Relaxed structures from a DFT study of Ta on Si's site in Si (Fd-3m)

They can include metastable forms, forms that only their symmetry keeps from distorting, and reference structures, such as a clean host or a free molecule. Many lattices were held, and may come from another functional. Learned potentials proposed many of the starting structures, and made any amorphous part.

A supercell with the defect (215 Si and 1 Ta atoms, charge +1), relaxed in r2SCAN:
216
Lattice="16.3327 0 0 0 0 16.3327 0 -16.3327 0" pbc="T T T"
Si 6.153 -10.144 0.617
Si 3.466 -7.458 0.617
Si 0.686 -15.641 0.678
Si 6.124 -15.64 0.685
Si 11.576 -15.65 0.687
Si 3.415 -12.907 0.668
Si 8.849 -12.931 0.685
Si 14.303 -12.925 0.678
Si 0.704 -10.196 0.668
Si 11.575 -10.212 0.684
Si 8.85 -7.496 0.693
Si 14.303 -7.487 0.685
Si 0.68 -4.761 0.685
Si 6.114 -4.761 0.693
Si 11.611 -4.756 0.729
Si 3.399 -2.036 0.684
Si 8.855 -1.999 0.729
Si 14.293 -2.035 0.686
Si 4.764 -14.273 2.035
Si 10.21 -14.29 2.047
Si 15.656 -14.287 2.042
Si 2.05 -11.561 2.034
Si 12.94 -11.569 2.042
Si 7.49 -11.534 2.007
Si 10.216 -8.855 2.05
Si 4.78 -8.831 2.011
Si 15.67 -8.846 2.035
Si 2.076 -6.121 2.007
Si 7.492 -6.118 2.042
Si 15.653 -3.401 2.047
Si 2.042 -0.67 2.042
Si 12.93 -0.681 2.05
Si 12.956 -6.134 2.068
Si 4.755 -3.395 2.05
Si 10.211 -3.399 2.057
Si 7.477 -0.654 2.068
Si 3.405 -15.641 3.397
Si 8.85 -15.644 3.418
Si 14.294 -15.65 3.404
Si 0.687 -12.924 3.397
Si 6.131 -12.909 3.382
Si 11.576 -12.93 3.402
Si 3.415 -10.195 3.379
Si 8.849 -10.212 3.403
Si 14.303 -10.205 3.397
Si 0.702 -7.479 3.382
Si 6.128 -7.483 3.395
Si 11.573 -7.489 3.409
Si 3.399 -4.761 3.403
Si 8.847 -4.763 3.41
Si 14.299 -4.76 3.418
Si 0.681 -2.035 3.402
Si 6.121 -2.037 3.409
Si 11.57 -2.041 3.416
Si 4.764 -11.562 4.746
Si 2.049 -8.846 4.746
Si 2.041 -14.287 4.76
Si 7.48 -14.285 4.758
Si 12.931 -14.293 4.765
Si 10.21 -11.575 4.763
Si 15.656 -11.569 4.76
Si 12.937 -8.853 4.762
Si 7.485 -8.848 4.756
Si 4.763 -6.125 4.756
Si 10.209 -6.127 4.766
Si 15.658 -6.131 4.758
Si 2.036 -3.401 4.763
Si 7.484 -3.401 4.766
Si 12.927 -3.406 4.776
Si 4.758 -0.674 4.763
Si 10.205 -0.684 4.776
Si 15.65 -0.68 4.765
Si 6.121 -15.656 6.129
Si 11.57 -15.656 6.129
Si 0.679 -15.65 6.122
Si 3.405 -12.925 6.113
Si 8.85 -12.945 6.117
Si 14.294 -12.931 6.122
Si 0.686 -10.205 6.113
Si 6.124 -10.212 6.113
Si 11.576 -10.214 6.122
Si 3.399 -7.487 6.113
Si 8.846 -7.491 6.12
Si 14.287 -7.49 6.129
Si 0.665 -4.76 6.117
Si 6.119 -4.764 6.12
Si 11.561 -4.771 6.136
Si 3.397 -2.035 6.122
Si 8.84 -2.049 6.136
Si 14.287 -2.041 6.129
Si 4.758 -14.29 7.479
Si 10.205 -14.303 7.489
Si 15.651 -14.293 7.485
Si 2.042 -11.569 7.476
Si 7.477 -11.595 7.46
Si 12.93 -11.577 7.486
Si 4.755 -8.856 7.47
Si 10.204 -8.858 7.478
Si 15.654 -8.853 7.479
Si 2.016 -6.134 7.46
Si 7.479 -6.131 7.476
Si 12.914 -6.133 7.502
Si 4.753 -3.407 7.478
Si 10.202 -3.409 7.499
Si 15.64 -3.406 7.489
Si 2.033 -0.68 7.486
Si 7.478 -0.697 7.502
Si 12.927 -0.684 7.489
Si 14.287 -15.656 8.846
Si 3.397 -15.65 8.84
Si 0.681 -12.93 8.84
Si 6.121 -12.937 8.843
Si 11.57 -12.944 8.846
Si 8.855 -10.256 8.805
Si 3.399 -10.211 8.841
Si 14.294 -10.214 8.84
Si 0.674 -7.489 8.842
Si 6.118 -7.493 8.824
Si 3.354 -4.755 8.805
Si 0.667 -2.04 8.846
Si 8.84 -15.663 8.854
Si 11.548 -7.511 8.868
Si 8.828 -4.782 8.857
Si 14.28 -4.771 8.854
Si 6.1 -2.063 8.868
Si 11.564 -2.046 8.852
Si 7.45 -8.93 10.13
Si 4.68 -6.161 10.13
Si 2.036 -14.29 10.206
Si 7.484 -14.293 10.207
Si 12.927 -14.303 10.211
Si 4.756 -11.577 10.2
Si 10.211 -11.585 10.205
Si 15.653 -11.574 10.206
Si 2.033 -8.855 10.2
Si 12.938 -8.858 10.212
Si 10.166 -6.145 10.25
Si 15.65 -6.127 10.206
Si 2.026 -3.399 10.205
Si 7.465 -3.444 10.25
Si 12.917 -3.409 10.214
Si 4.753 -0.672 10.212
Si 10.202 -0.694 10.214
Si 15.64 -0.683 10.211
Si 8.874 -7.74 11.542
Si 5.871 -4.736 11.542
Si 11.561 -15.664 11.576
Si 0.665 -15.644 11.566
Si 6.119 -15.647 11.57
Si 3.399 -12.93 11.567
Si 8.847 -12.937 11.569
Si 14.299 -12.946 11.565
Si 11.612 -10.256 11.561
Si 0.68 -10.212 11.567
Si 6.114 -10.22 11.566
Si 3.39 -7.496 11.566
Si 14.296 -7.491 11.57
Si 0.673 -4.763 11.569
Si 11.559 -4.782 11.588
Si 8.828 -2.052 11.588
Si 3.354 -1.999 11.561
Si 14.28 -2.049 11.576
Ta 7.955 -5.656 12.461
Si 4.763 -14.284 12.931
Si 10.209 -14.293 12.932
Si 15.658 -14.285 12.936
Si 7.492 -11.569 12.924
Si 12.956 -11.595 12.939
Si 2.076 -11.534 12.926
Si 15.659 -8.848 12.931
Si 4.863 -8.747 12.912
Si 2.041 -6.118 12.924
Si 12.94 -6.131 12.937
Si 15.65 -3.401 12.932
Si 2.016 -0.654 12.939
Si 7.479 -0.67 12.937
Si 12.913 -0.697 12.938
Si 10.286 -8.931 12.966
Si 10.165 -3.445 12.95
Si 4.68 -3.325 12.966
Si 6.381 -7.23 14.035
Si 14.287 -15.657 14.295
Si 3.398 -15.64 14.292
Si 8.846 -15.647 14.297
Si 0.702 -12.909 14.285
Si 6.128 -12.923 14.288
Si 11.573 -12.937 14.295
Si 8.85 -10.221 14.302
Si 14.303 -10.212 14.292
Si 3.466 -10.144 14.263
Si 0.688 -7.483 14.288
Si 11.592 -7.493 14.298
Si 3.39 -4.761 14.302
Si 14.296 -4.764 14.296
Si 11.547 -2.064 14.316
Si 0.674 -2.037 14.295
Si 6.118 -2.019 14.298
Si 8.873 -4.737 14.545
Si 4.78 -11.538 15.636
Si 2.072 -8.831 15.636
Si 7.504 -8.748 15.553
Si 4.863 -6.107 15.553
Si 2.048 -14.273 15.652
Si 7.485 -14.284 15.653
Si 12.937 -14.29 15.658
Si 10.216 -11.578 15.66
Si 15.67 -11.562 15.652
Si 12.946 -8.856 15.661
Si 10.286 -6.161 15.736
Si 15.659 -6.125 15.653
Si 2.033 -3.395 15.66
Si 12.938 -3.407 15.663
Si 7.449 -3.325 15.736
Si 4.755 -0.664 15.661
Si 10.203 -0.673 15.663
Si 15.653 -0.674 15.658

A supercell with the defect (216 Si and 1 Ta atoms, charge -1), relaxed in r2SCAN:
217
Lattice="16.3327 0 0 0 0 16.3327 0 -16.3327 0" pbc="T T T"
Si 6.128 -15.654 0.678
Si 0.676 -15.648 0.69
Si 11.51 -15.587 0.74
Si 3.405 -12.93 0.682
Si 8.837 -12.923 0.666
Si 14.296 -12.935 0.691
Si 0.681 -10.205 0.683
Si 6.122 -10.206 0.68
Si 11.57 -10.213 0.679
Si 3.404 -7.488 0.68
Si 8.846 -7.489 0.681
Si 14.29 -7.483 0.678
Si 0.688 -4.773 0.666
Si 6.122 -4.764 0.681
Si 11.57 -4.756 0.68
Si 14.355 -2.102 0.74
Si 3.398 -2.04 0.679
Si 8.855 -2.042 0.681
Si 4.767 -14.293 2.041
Si 15.659 -14.286 2.045
Si 2.042 -11.568 2.042
Si 7.484 -11.567 2.039
Si 12.939 -11.567 2.041
Si 10.21 -8.851 2.04
Si 4.764 -8.846 2.042
Si 15.651 -8.844 2.042
Si 2.044 -6.126 2.04
Si 7.488 -6.123 2.04
Si 12.923 -6.126 2.038
Si 4.76 -3.401 2.04
Si 10.212 -3.4 2.038
Si 2.044 -0.671 2.042
Si 7.485 -0.688 2.037
Si 10.172 -14.26 2.077
Si 15.683 -3.438 2.077
Si 12.943 -0.666 2.082
Si 3.405 -15.653 3.406
Si 8.836 -15.668 3.414
Si 14.302 -15.641 3.402
Si 0.681 -12.93 3.404
Si 6.125 -12.932 3.402
Si 11.584 -12.923 3.412
Si 3.402 -10.208 3.403
Si 8.848 -10.21 3.402
Si 14.29 -10.206 3.406
Si 0.679 -7.486 3.403
Si 6.126 -7.485 3.402
Si 11.569 -7.489 3.403
Si 3.401 -4.762 3.402
Si 8.851 -4.76 3.399
Si 14.276 -4.775 3.414
Si 0.688 -2.027 3.413
Si 6.122 -2.041 3.403
Si 11.569 -2.042 3.394
Si 2.042 -14.291 4.765
Si 7.482 -14.293 4.768
Si 12.941 -14.291 4.767
Si 4.764 -11.57 4.763
Si 10.21 -11.567 4.765
Si 15.653 -11.569 4.765
Si 2.041 -8.847 4.764
Si 7.487 -8.847 4.763
Si 12.931 -8.847 4.766
Si 4.764 -6.124 4.763
Si 10.209 -6.123 4.762
Si 15.651 -6.129 4.769
Si 2.044 -3.401 4.766
Si 7.488 -3.401 4.762
Si 12.923 -3.398 4.764
Si 4.764 -0.679 4.765
Si 10.213 -0.688 4.764
Si 15.652 -0.67 4.767
Si 0.682 -15.652 6.13
Si 6.121 -15.654 6.128
Si 11.572 -15.654 6.121
Si 3.402 -12.932 6.126
Si 8.848 -12.932 6.124
Si 14.291 -12.928 6.13
Si 0.679 -10.209 6.126
Si 6.125 -10.209 6.125
Si 11.57 -10.207 6.127
Si 3.402 -7.486 6.125
Si 8.848 -7.485 6.124
Si 14.289 -7.49 6.128
Si 0.679 -4.763 6.125
Si 6.126 -4.763 6.124
Si 11.569 -4.764 6.128
Si 3.404 -2.04 6.127
Si 8.847 -2.041 6.127
Si 14.29 -2.039 6.122
Si 4.762 -14.291 7.487
Si 10.209 -14.292 7.482
Si 15.651 -14.292 7.49
Si 2.04 -11.571 7.487
Si 7.486 -11.57 7.486
Si 12.931 -11.567 7.487
Si 4.763 -8.848 7.486
Si 10.208 -8.846 7.486
Si 15.653 -8.848 7.487
Si 2.041 -6.125 7.486
Si 7.487 -6.124 7.486
Si 12.931 -6.126 7.486
Si 4.764 -3.402 7.485
Si 10.21 -3.401 7.489
Si 15.651 -3.402 7.483
Si 2.043 -0.679 7.487
Si 7.484 -0.679 7.485
Si 12.931 -0.68 7.486
Si 3.402 -15.655 8.847
Si 8.844 -15.653 8.844
Si 0.677 -12.933 8.85
Si 6.124 -12.932 8.848
Si 11.567 -12.93 8.844
Si 3.401 -10.21 8.849
Si 8.847 -10.208 8.847
Si 14.288 -10.207 8.847
Si 0.679 -7.487 8.848
Si 6.124 -7.486 8.848
Si 11.569 -7.488 8.846
Si 3.403 -4.764 8.847
Si 8.848 -4.762 8.848
Si 14.291 -4.767 8.844
Si 0.681 -2.043 8.844
Si 6.122 -2.04 8.845
Si 14.288 -15.655 8.852
Si 11.57 -2.04 8.852
Si 2.042 -14.294 10.208
Si 7.485 -14.29 10.208
Si 12.92 -14.295 10.207
Si 4.762 -11.571 10.209
Si 10.208 -11.568 10.207
Si 15.649 -11.568 10.207
Si 2.04 -8.849 10.209
Si 7.486 -8.847 10.209
Si 12.931 -8.847 10.207
Si 4.764 -6.125 10.209
Si 10.21 -6.126 10.206
Si 15.653 -6.126 10.208
Si 2.042 -3.403 10.207
Si 7.484 -3.4 10.205
Si 12.939 -3.403 10.205
Si 4.763 -0.679 10.206
Si 10.208 -0.671 10.205
Si 15.649 -0.69 10.207
Si 0.687 -15.67 11.563
Si 6.119 -15.652 11.567
Si 11.559 -15.648 11.573
Si 3.4 -12.933 11.572
Si 8.845 -12.93 11.569
Si 14.273 -12.923 11.562
Si 0.678 -10.211 11.572
Si 6.123 -10.209 11.571
Si 11.567 -10.205 11.569
Si 3.401 -7.487 11.571
Si 8.847 -7.486 11.571
Si 14.291 -7.491 11.567
Si 0.681 -4.765 11.568
Si 6.125 -4.763 11.571
Si 11.584 -4.774 11.562
Si 14.296 -2.053 11.573
Si 3.405 -2.043 11.569
Si 8.837 -2.026 11.561
Si 4.76 -14.292 12.931
Si 10.205 -14.285 12.924
Si 15.682 -14.26 12.9
Si 2.042 -11.568 12.934
Si 7.485 -11.569 12.929
Si 12.92 -11.568 12.933
Si 15.651 -8.851 12.931
Si 4.763 -8.848 12.93
Si 10.208 -8.844 12.931
Si 2.042 -6.126 12.929
Si 7.481 -6.129 12.931
Si 12.941 -6.128 12.93
Si 4.767 -3.402 12.931
Si 10.172 -3.438 12.898
Si 15.659 -3.407 12.924
Si 2.043 -0.69 12.933
Si 7.483 -0.67 12.93
Si 12.93 -0.682 12.882
Si 14.343 -15.6 14.237
Si 11.509 -2.102 14.227
Si 3.397 -15.655 14.294
Si 8.848 -15.642 14.28
Si 0.688 -12.923 14.31
Si 6.119 -12.929 14.291
Si 11.559 -12.935 14.287
Si 3.403 -10.208 14.294
Si 8.843 -10.206 14.292
Si 14.288 -10.213 14.294
Si 0.682 -7.491 14.291
Si 6.121 -7.489 14.294
Si 11.571 -7.483 14.293
Si 3.406 -4.767 14.292
Si 8.836 -4.775 14.306
Si 14.303 -4.764 14.28
Si 0.677 -2.052 14.286
Si 6.128 -2.039 14.292
Si 7.483 -14.291 15.641
Si 10.208 -11.567 15.643
Si 15.652 -6.128 15.642
Si 2.045 -3.403 15.643
Si 12.944 -3.445 15.638
Si 10.167 -0.667 15.639
Ta 12.933 -0.679 15.649
Si 2.043 -14.295 15.662
Si 12.929 -14.244 15.654
Si 4.763 -11.567 15.651
Si 15.649 -11.568 15.662
Si 2.043 -8.848 15.652
Si 7.484 -8.847 15.651
Si 12.93 -8.848 15.652
Si 4.764 -6.126 15.651
Si 10.212 -6.125 15.659
Si 7.485 -3.398 15.659
Si 4.763 -0.68 15.652
Si 15.7 -0.682 15.652
